Relaxed structures: Fd-3m C(111) on C2/c ZnSiO3(100)

8 cells of C(111) on 1 of ZnSiO3(100), with [10-1] along [001]; the film is strained by +5.0% and +4.5% in the plane and −0.7% along its normal. The learned potential PET-MAD placed the film on the substrate, for up to three pairs of terminations. DFT then relaxed up to 6 Å on each side of the interface, with the rest of the substrate held and the rest of the film rigid, and the same atoms of each slab alone.

The interface (C112H8O48Si16Zn16), relaxed in r2SCAN+rVV10:
200
Lattice="5.2836 0 0 0 9.1084 0 0 0 46.08" pbc="T T F"
Zn 5.172 0.915 6.676
O 0.855 2.437 7.007
Zn 0.038 6.565 7.008
O 3.457 6.562 6.968
O 3.376 0.818 7.151
O 0.697 8.326 7.207
O 4.047 4.088 7.294
O 1.326 5.003 7.253
Si 0.297 3.71 7.735
Si 2.955 5.248 7.707
Si 3.31 0.793 8.732
Si 0.705 8.4 8.847
O 4.833 0.364 9.3
O 2.956 5.303 9.348
O 2.199 8.814 9.312
O 0.362 3.775 9.372
O 0.28 6.927 9.404
O 2.929 2.171 9.496
Zn 1.35 2.385 10.505
Zn 3.999 3.555 10.508
Zn 1.368 5.464 10.545
Zn 3.976 6.663 10.476
O 5.099 2.204 11.623
O 2.351 3.783 11.64
O 4.993 5.326 11.64
O 2.457 6.904 11.623
O 3.324 0.255 11.81
O 0.682 8.853 11.81
Si 4.79 0.774 12.303
Si 2.149 8.335 12.303
Si 2.346 3.781 13.271
Si 4.987 5.328 13.271
O 3.812 4.299 13.764
O 1.171 4.809 13.764
O 4.785 0.771 13.934
O 2.143 8.337 13.934
O 2.037 2.35 13.951
O 4.679 6.758 13.951
Zn 3.119 0.946 15.054
Zn 0.477 2.155 15.054
Zn 3.119 6.954 15.054
Zn 0.477 8.162 15.054
O 1.452 0.771 16.173
O 4.2 2.35 16.157
O 1.559 6.758 16.157
O 4.094 8.337 16.173
O 2.425 4.299 16.344
O 5.067 4.809 16.344
Si 3.892 3.781 16.837
Si 1.25 5.328 16.837
Si 1.447 0.774 17.805
Si 4.089 8.335 17.805
O 2.913 0.255 18.297
O 0.272 8.853 18.297
O 1.072 2.192 18.487
O 3.871 3.82 18.481
O 1.301 5.33 18.461
O 3.773 6.904 18.506
Zn 2.128 3.583 19.427
Zn 4.856 5.581 19.608
Zn 4.852 2.438 19.682
Zn 2.284 6.691 19.7
O 0.619 6.96 20.54
O 0.519 4.074 20.595
O 1.716 0.146 20.669
O 3.206 2.349 20.684
O 4.311 9.103 20.749
Si 0.433 8.405 21.194
Si 3.03 0.862 21.303
O 3.291 5.865 21.266
O 0.499 2.098 22.167
Si 0.544 3.675 22.179
Si 3.21 5.156 22.698
O 0.458 8.316 22.807
O 2.95 0.67 22.927
O 1.869 4.284 22.923
O 4.555 4.306 22.985
Zn 1.022 0.991 23.588
Zn 4.017 8.34 23.641
O 3.203 6.223 24.047
C 0.617 1.407 25.506
C 3.226 6.017 25.456
C 4.515 8.273 25.56
C 3.247 1.427 25.74
C 1.921 3.701 25.683
C 4.571 3.7 25.69
C 0.594 5.989 25.671
C 1.909 8.258 25.723
C 0.608 2.943 25.949
C 3.245 2.948 25.925
C 0.59 7.498 25.91
C 1.929 0.662 26.029
C 4.566 0.675 26.033
C 1.904 5.217 25.971
C 4.577 5.219 25.967
C 3.23 7.512 26.074
C 1.943 0.662 27.625
C 4.58 0.672 27.603
C 3.252 2.935 27.614
C 0.612 2.952 27.594
C 1.939 5.221 27.59
C 4.561 5.227 27.594
C 0.625 7.494 27.602
C 3.248 7.483 27.614
C 1.929 2.183 28.102
C 4.581 2.185 28.101
C 0.61 4.466 28.091
C 3.251 4.459 28.095
C 1.935 6.729 28.105
C 4.572 6.737 28.098
C 0.616 9.019 28.1
C 3.26 9.013 28.115
C 1.932 2.183 29.644
C 4.574 2.183 29.644
C 0.612 4.46 29.644
C 3.253 4.46 29.644
C 1.932 6.737 29.644
C 4.574 6.737 29.644
C 0.612 9.014 29.644
C 3.253 9.014 29.644
C 0.612 1.424 30.154
C 3.253 1.424 30.154
C 1.932 3.701 30.154
C 4.574 3.701 30.154
C 0.612 5.978 30.154
C 3.253 5.978 30.154
C 1.932 8.255 30.154
C 4.574 8.255 30.154
C 0.612 1.424 31.685
C 3.253 1.424 31.685
C 1.932 3.701 31.685
C 4.574 3.701 31.685
C 0.612 5.978 31.685
C 3.253 5.978 31.685
C 1.932 8.255 31.685
C 4.574 8.255 31.685
C 1.932 0.665 32.195
C 4.574 0.665 32.195
C 0.612 2.942 32.195
C 3.253 2.942 32.195
C 1.932 5.219 32.195
C 4.574 5.219 32.195
C 0.612 7.496 32.195
C 3.253 7.496 32.195
C 1.932 0.665 33.726
C 4.574 0.665 33.726
C 0.612 2.942 33.726
C 3.253 2.942 33.726
C 1.932 5.219 33.726
C 4.574 5.219 33.726
C 0.612 7.496 33.726
C 3.253 7.496 33.726
C 1.932 2.183 34.236
C 4.574 2.183 34.236
C 0.612 4.46 34.236
C 3.253 4.46 34.236
C 1.932 6.737 34.236
C 4.574 6.737 34.236
C 0.612 9.014 34.236
C 3.253 9.014 34.236
C 1.932 2.184 35.768
C 4.573 2.184 35.768
C 0.611 4.461 35.768
C 3.252 4.461 35.768
C 1.932 6.738 35.768
C 4.573 6.738 35.768
C 0.611 9.015 35.768
C 3.252 9.015 35.768
C 0.611 1.424 36.278
C 3.252 1.424 36.278
C 1.932 3.701 36.278
C 4.573 3.701 36.278
C 0.611 5.978 36.278
C 3.252 5.978 36.278
C 1.932 8.256 36.278
C 4.573 8.256 36.278
C 0.612 1.425 37.816
C 3.254 1.425 37.816
C 1.933 3.702 37.816
C 4.574 3.702 37.816
C 0.612 5.979 37.816
C 3.254 5.979 37.816
C 1.933 8.257 37.816
C 4.574 8.257 37.816
C 1.932 0.666 38.295
C 4.574 0.666 38.295
C 0.612 2.943 38.295
C 3.253 2.943 38.295
C 1.932 5.221 38.295
C 4.574 5.221 38.295
C 0.612 7.498 38.295
C 3.253 7.498 38.295
H 1.934 0.668 39.393
H 4.576 0.668 39.393
H 0.613 2.946 39.393
H 3.255 2.946 39.393
H 1.934 5.223 39.393
H 4.576 5.223 39.393
H 0.613 7.5 39.393
H 3.255 7.5 39.393

The strained slab of Fd-3m C(111) alone (C112H8), relaxed in r2SCAN+rVV10:
120
Lattice="5.2836 0 0 0 9.1084 0 0 0 26.88" pbc="T T F"
C 0.626 1.432 6.613
C 3.268 1.433 6.613
C 1.946 3.712 6.617
C 4.588 3.711 6.617
C 0.628 5.989 6.613
C 3.269 5.991 6.613
C 1.949 8.265 6.609
C 4.592 8.266 6.61
C 1.948 0.676 6.891
C 4.588 0.676 6.889
C 0.626 2.952 6.889
C 3.266 2.953 6.888
C 1.949 5.231 6.888
C 4.59 5.232 6.889
C 0.629 7.509 6.889
C 3.271 7.511 6.888
C 1.952 0.69 8.548
C 4.593 0.69 8.545
C 0.63 2.966 8.544
C 3.272 2.963 8.542
C 1.946 5.241 8.546
C 4.585 5.242 8.548
C 0.624 7.519 8.548
C 3.266 7.516 8.546
C 1.951 2.208 9.037
C 4.593 2.208 9.038
C 0.623 4.484 9.037
C 3.266 4.479 9.038
C 1.944 6.758 9.038
C 4.588 6.76 9.038
C 0.631 9.038 9.037
C 3.273 9.035 9.036
C 1.948 2.206 10.584
C 4.59 2.206 10.584
C 0.627 4.483 10.584
C 3.269 4.483 10.584
C 1.948 6.76 10.584
C 4.59 6.76 10.584
C 0.627 9.037 10.584
C 3.269 9.037 10.584
C 0.627 1.447 11.094
C 3.269 1.447 11.094
C 1.948 3.724 11.094
C 4.59 3.724 11.094
C 0.627 6.001 11.094
C 3.269 6.001 11.094
C 1.948 8.278 11.094
C 4.59 8.278 11.094
C 0.627 1.447 12.625
C 3.269 1.447 12.625
C 1.948 3.724 12.625
C 4.59 3.724 12.625
C 0.627 6.001 12.625
C 3.269 6.001 12.625
C 1.948 8.278 12.625
C 4.59 8.278 12.625
C 1.948 0.688 13.135
C 4.59 0.688 13.135
C 0.627 2.965 13.135
C 3.269 2.965 13.135
C 1.948 5.242 13.135
C 4.59 5.242 13.135
C 0.627 7.519 13.135
C 3.269 7.519 13.135
C 1.948 0.688 14.666
C 4.59 0.688 14.666
C 0.627 2.965 14.666
C 3.269 2.965 14.666
C 1.948 5.242 14.666
C 4.59 5.242 14.666
C 0.627 7.519 14.666
C 3.269 7.519 14.666
C 1.948 2.206 15.176
C 4.59 2.206 15.176
C 0.627 4.483 15.176
C 3.269 4.483 15.176
C 1.948 6.76 15.176
C 4.59 6.76 15.176
C 0.627 9.037 15.176
C 3.269 9.037 15.176
C 1.947 2.207 16.707
C 4.589 2.207 16.707
C 0.627 4.484 16.707
C 3.268 4.484 16.707
C 1.947 6.761 16.707
C 4.589 6.761 16.707
C 0.627 9.038 16.707
C 3.268 9.038 16.707
C 0.627 1.447 17.218
C 3.268 1.447 17.218
C 1.947 3.724 17.218
C 4.589 3.724 17.218
C 0.627 6.001 17.218
C 3.268 6.001 17.218
C 1.947 8.278 17.218
C 4.589 8.278 17.218
C 0.628 1.448 18.755
C 3.269 1.448 18.755
C 1.948 3.725 18.755
C 4.59 3.725 18.755
C 0.628 6.002 18.755
C 3.269 6.002 18.755
C 1.948 8.279 18.755
C 4.59 8.279 18.755
C 1.948 0.689 19.235
C 4.59 0.689 19.235
C 0.627 2.966 19.235
C 3.269 2.966 19.235
C 1.948 5.243 19.235
C 4.59 5.243 19.235
C 0.627 7.52 19.235
C 3.269 7.52 19.235
H 1.95 0.691 20.333
H 4.592 0.691 20.333
H 0.629 2.968 20.333
H 3.271 2.968 20.333
H 1.95 5.245 20.333
H 4.592 5.245 20.333
H 0.629 7.522 20.333
H 3.271 7.522 20.333
